Relaxed structures: P-3m1 Pr2O3(0001) on Fd-3m Si(111)

1 cell of Pr2O3(0001) on 1 of Si(111), with [1-210] along [10-1]; the film is strained by −1.1% and −1.1% in the plane and +1.6% along its normal. The learned potential PET-MAD placed the film on the substrate, for up to three pairs of terminations. DFT then relaxed up to 6 Å on each side of the interface, with the rest of the substrate held and the rest of the film rigid, and the same atoms of each slab alone.

The interface (1 H, 9 O, 6 Pr and 16 Si atoms), relaxed in r2SCAN+rVV10:
32
Lattice="3.8403 0 0 -1.9202 3.3258 0 0 0 56" pbc="T T F"
H 0.012 0.006 6.526
Si 0.009 0.004 8.02
Si 1.928 1.111 8.776
Si 1.929 1.112 11.125
Si 0.01 2.22 11.905
Si 0 2.217 14.251
Si 0 0 15.035
Si 0 0 17.387
Si 1.92 1.109 18.171
Si 1.92 1.109 20.523
Si 0 2.217 21.306
Si 0 2.217 23.658
Si 0 0 24.442
Si 3.835 0.003 26.796
Si 1.911 1.113 27.563
Si 1.903 1.118 29.922
Si -0.021 2.228 30.628
O -0.025 2.23 32.325
Pr 1.903 1.118 33.352
O 3.831 0.004 34.715
Pr -0.019 2.227 36.311
O 1.904 1.117 36.988
O -0.016 2.225 38.752
Pr 1.904 1.117 39.421
O 3.824 0.009 40.938
Pr -0.016 2.225 42.454
O 1.904 1.117 43.123
O -0.016 2.227 44.91
Pr 1.904 1.114 45.611
O 3.821 0.014 47.146
Pr -0.014 2.222 48.714
O 1.905 1.115 49.397

The strained slab of P-3m1 Pr2O3(0001) alone (9 O and 6 Pr atoms), relaxed in r2SCAN+rVV10:
15
Lattice="3.8403 0 0 -1.9202 3.3258 0 0 0 30.24" pbc="T T F"
O -0.008 2.222 6.777
Pr 1.912 1.114 7.447
O 3.832 0.006 8.985
Pr -0.008 2.223 10.497
O 1.912 1.114 11.173
O -0.008 2.223 12.935
Pr 1.912 1.114 13.604
O 3.832 0.006 15.121
Pr -0.008 2.223 16.637
O 1.912 1.114 17.306
O -0.008 2.225 19.093
Pr 1.912 1.112 19.794
O 3.828 0.012 21.329
Pr -0.006 2.22 22.897
O 1.913 1.113 23.579
